Relaxed crystal structures

LiBiCl4 (I41/a), relaxed in r2SCAN:
{"group": "I4_1/a", "origin": 2, "cell": {"a": 6.513, "c": 13.448}, "sites": [["Li", "4a", 0, 0.25, 0.125], ["Bi", "4b", 0, 0.25, 0.625], ["Cl", "16f", 0.1704, -0.0286, 0.2051]]}

BiCuCl4 (I41/a), relaxed in r2SCAN:
{"group": "I4_1/a", "origin": 2, "cell": {"a": 6.413, "c": 13.583}, "sites": [["Cu", "4a", 0, 0.25, 0.125], ["Bi", "4b", 0, 0.25, 0.625], ["Cl", "16f", 0.1644, -0.0221, 0.2042]]}

CuSbCl4 (I41/a), relaxed in r2SCAN:
{"group": "I4_1/a", "origin": 2, "cell": {"a": 6.353, "c": 13.405}, "sites": [["Cu", "4a", 0, 0.25, 0.125], ["Sb", "4b", 0, 0.25, 0.625], ["Cl", "16f", 0.1673, -0.0245, 0.2038]]}

CuRhCl4 (Imma), relaxed in r2SCAN:
{"group": "Imma", "cell": {"a": 6.902, "b": 7.023, "c": 10.661}, "sites": [["Rh", "4a", 0, 0, 0], ["Cu", "4d", 0.25, 0.25, 0.75], ["Cl", "8h", 0, -0.0134, 0.221], ["Cl", "8i", 0.2349, 0.25, 0.0058]]}
